Relaxed structures: I4/mmm Ba2ZnN2(001) on C2/m Ga2O3(100)

2 cells of Ba2ZnN2(001) on 2 of Ga2O3(100), with [110] along [001]; the film is strained by +3.7% and −1.0% in the plane and −0.5% along its normal. The learned potential PET-MAD placed the film on the substrate, for up to three pairs of terminations. DFT then relaxed up to 6 Å on each side of the interface, with the rest of the substrate held and the rest of the film rigid, and the same atoms of each slab alone.

The interface (16 Ba, 32 Ga, 16 N, 48 O and 8 Zn atoms), relaxed in r2SCAN+rVV10:
120
Lattice="0 5.807 0 -6.0793 0 0 0 0 61.44" pbc="T T F"
O -4.562 1.219 6.679
O -1.522 1.219 6.679
O -4.56 4.522 6.698
O -1.52 4.522 6.698
Ga -3.042 5.777 6.956
Ga -0.002 5.777 6.956
Ga -4.56 2.866 7.557
Ga -1.52 2.866 7.557
O -3.04 2.854 8.619
O 0 2.854 8.619
O -3.04 5.8 8.847
O 0 5.8 8.847
Ga -4.559 5.769 9.862
Ga -1.52 5.769 9.862
Ga -3.042 2.958 10.568
Ga -0.002 2.958 10.568
O -4.561 4.153 10.703
O -1.522 4.153 10.703
O -4.561 1.573 10.772
O -1.521 1.573 10.772
O -3.04 2.749 12.591
O 0 2.749 12.591
O -3.04 0.141 12.679
O 0 0.141 12.679
Ga -4.559 1.353 12.759
Ga -1.52 1.353 12.759
Ga -3.04 4.341 13.567
Ga 0 4.341 13.567
O -4.559 4.299 14.606
O -1.52 4.299 14.606
O -4.559 1.485 14.689
O -1.52 1.485 14.689
Ga -3.04 1.442 15.728
Ga 0 1.442 15.728
Ga -4.559 4.431 16.536
Ga -1.52 4.431 16.536
O -3.04 5.643 16.616
O 0 5.643 16.616
O -3.04 3.035 16.704
O 0 3.035 16.704
O -4.559 4.206 18.532
O -1.52 4.206 18.532
O -4.559 1.599 18.62
O -1.52 1.599 18.62
Ga -3.04 2.811 18.7
Ga 0 2.811 18.7
Ga -4.559 5.799 19.508
Ga -1.52 5.799 19.508
O -3.04 5.756 20.547
O 0 5.756 20.547
O -3.04 2.943 20.631
O 0 2.943 20.631
Ga -4.559 2.9 21.669
Ga -1.52 2.9 21.669
Ga -3.04 0.081 22.477
Ga 0 0.081 22.477
O -4.559 1.293 22.557
O -1.52 1.293 22.557
O -4.559 4.492 22.645
O -1.52 4.492 22.645
O -3.048 3.072 24.543
O -6.078 5.663 24.48
O -3.047 5.667 24.474
O 0 3.089 24.57
Ga -4.555 4.282 24.653
Ga -1.533 4.276 24.651
Ga -6.064 1.465 25.392
Ga -3.066 1.464 25.401
O -1.523 1.434 26.399
O -4.568 1.438 26.468
O -4.539 4.382 26.614
O -1.557 4.383 26.61
Ga -0.011 4.365 27.6
Ga -3.045 4.372 27.725
Ga -1.51 1.454 28.255
Ga -4.586 1.464 28.391
O -3.042 0.21 28.643
O -0.018 0.163 28.603
O -3.039 2.721 28.63
O -0.021 2.752 28.582
Ba -5.525 4.456 31.136
Ba -2.454 1.577 31.387
N -4.99 1.503 31.707
N -1.899 4.382 31.868
Zn -5.563 1.551 33.417
Zn -2.551 4.457 33.525
N -5.943 1.577 35.209
Ba -5.727 4.469 35.304
N -2.95 4.497 35.3
Ba -2.689 1.566 35.362
Ba -5.774 1.568 37.806
Ba -2.734 4.471 37.806
N -2.735 1.565 37.98
N -5.775 4.468 37.98
Zn -2.735 1.567 39.805
Zn -5.774 4.47 39.805
N -2.735 1.567 41.63
N -5.774 4.471 41.63
Ba -5.773 1.569 41.804
Ba -2.734 4.472 41.804
Ba -2.734 1.568 44.233
Ba -5.774 4.471 44.233
N -5.775 1.565 44.407
N -2.735 4.468 44.407
Zn -5.774 1.567 46.233
Zn -2.735 4.47 46.233
N -5.774 1.567 48.058
N -2.735 4.471 48.058
Ba -2.734 1.569 48.231
Ba -5.773 4.472 48.231
Ba -5.775 1.567 50.643
Ba -2.736 4.471 50.643
N -2.738 1.569 50.778
N -5.778 4.472 50.778
Zn -2.726 1.565 52.596
Zn -5.765 4.469 52.596
N -2.71 1.56 54.401
N -5.749 4.463 54.401
Ba -5.754 1.569 54.765
Ba -2.714 4.472 54.765

The strained slab of I4/mmm Ba2ZnN2(001) alone (16 Ba, 16 N and 8 Zn atoms), relaxed in r2SCAN+rVV10:
40
Lattice="0 5.807 0 -6.0793 0 0 0 0 38.4" pbc="T T F"
Ba -2.563 1.55 7.544
Ba -5.603 4.461 7.542
N -5.108 1.482 7.872
N -2.068 4.4 7.871
Zn -5.659 1.551 9.6
Zn -2.619 4.456 9.599
N -6.018 1.587 11.379
N -2.978 4.487 11.379
Ba -2.747 1.571 11.545
Ba -5.787 4.474 11.544
Ba -5.824 1.574 13.966
Ba -2.784 4.477 13.966
N -2.785 1.571 14.14
N -5.825 4.474 14.14
Zn -2.784 1.573 15.965
Zn -5.824 4.476 15.965
N -2.784 1.573 17.79
N -5.824 4.476 17.79
Ba -5.823 1.575 17.963
Ba -2.784 4.478 17.963
Ba -2.784 1.574 20.393
Ba -5.824 4.477 20.393
N -5.825 1.571 20.567
N -2.785 4.474 20.567
Zn -5.824 1.573 22.392
Zn -2.784 4.476 22.392
N -5.824 1.573 24.217
N -2.784 4.476 24.217
Ba -2.784 1.575 24.39
Ba -5.823 4.478 24.39
Ba -5.825 1.573 26.802
Ba -2.785 4.477 26.802
N -2.788 1.574 26.938
N -5.828 4.478 26.938
Zn -2.776 1.571 28.755
Zn -5.815 4.475 28.755
N -2.759 1.566 30.561
N -5.799 4.469 30.561
Ba -5.804 1.575 30.925
Ba -2.764 4.478 30.925
